Relaxed crystal structures

USeS (Pnma), relaxed in PBE:
{"group": "Pnma", "cell": {"a": 7.304, "b": 4.088, "c": 8.687}, "sites": [["U", "4c", 0.2742, 0.25, 0.1271], ["S", "4c", 0.1461, 0.25, 0.4293], ["Se", "4c", 0.0297, 0.25, 0.8366]]}

UNSe (P4/nmm), relaxed in r2SCAN:
{"group": "P4/nmm", "origin": 2, "cell": {"a": 3.815, "c": 7.169}, "sites": [["U", "2c", 0.25, 0.25, 0.1691], ["N", "2a", 0.75, 0.25, 0], ["Se", "2c", 0.25, 0.25, 0.6352]]}

UNS (P4/nmm), relaxed in r2SCAN:
{"group": "P4/nmm", "origin": 2, "cell": {"a": 3.772, "c": 6.688}, "sites": [["U", "2c", 0.25, 0.25, 0.1844], ["N", "2a", 0.75, 0.25, 0], ["S", "2c", 0.25, 0.25, 0.6322]]}

UPS (Imma), relaxed in r2SCAN:
{"group": "Imma", "cell": {"a": 5.432, "b": 5.433, "c": 16.479}, "sites": [["U", "4e", 0, 0.25, 0.1091], ["U", "4e", 0, 0.25, 0.6187], ["P", "8g", 0.25, 0.0399, 0.25], ["S", "4e", 0, 0.25, 0.4377], ["S", "4e", 0, 0.25, 0.932]]}

UPS (I4mm), relaxed in r2SCAN:
{"group": "I4mm", "cell": {"a": 5.449, "c": 16.471}, "sites": [["U", "2a", 0, 0, 0], ["U", "2a", 0, 0, 0.4818], ["U", "4b", 0, 0.5, 0.2177], ["P", "8c", 0.2152, 0.2152, 0.8548], ["S", "2a", 0, 0, 0.1746], ["S", "2a", 0, 0, 0.6648], ["S", "4b", 0, 0.5, 0.0389]]}
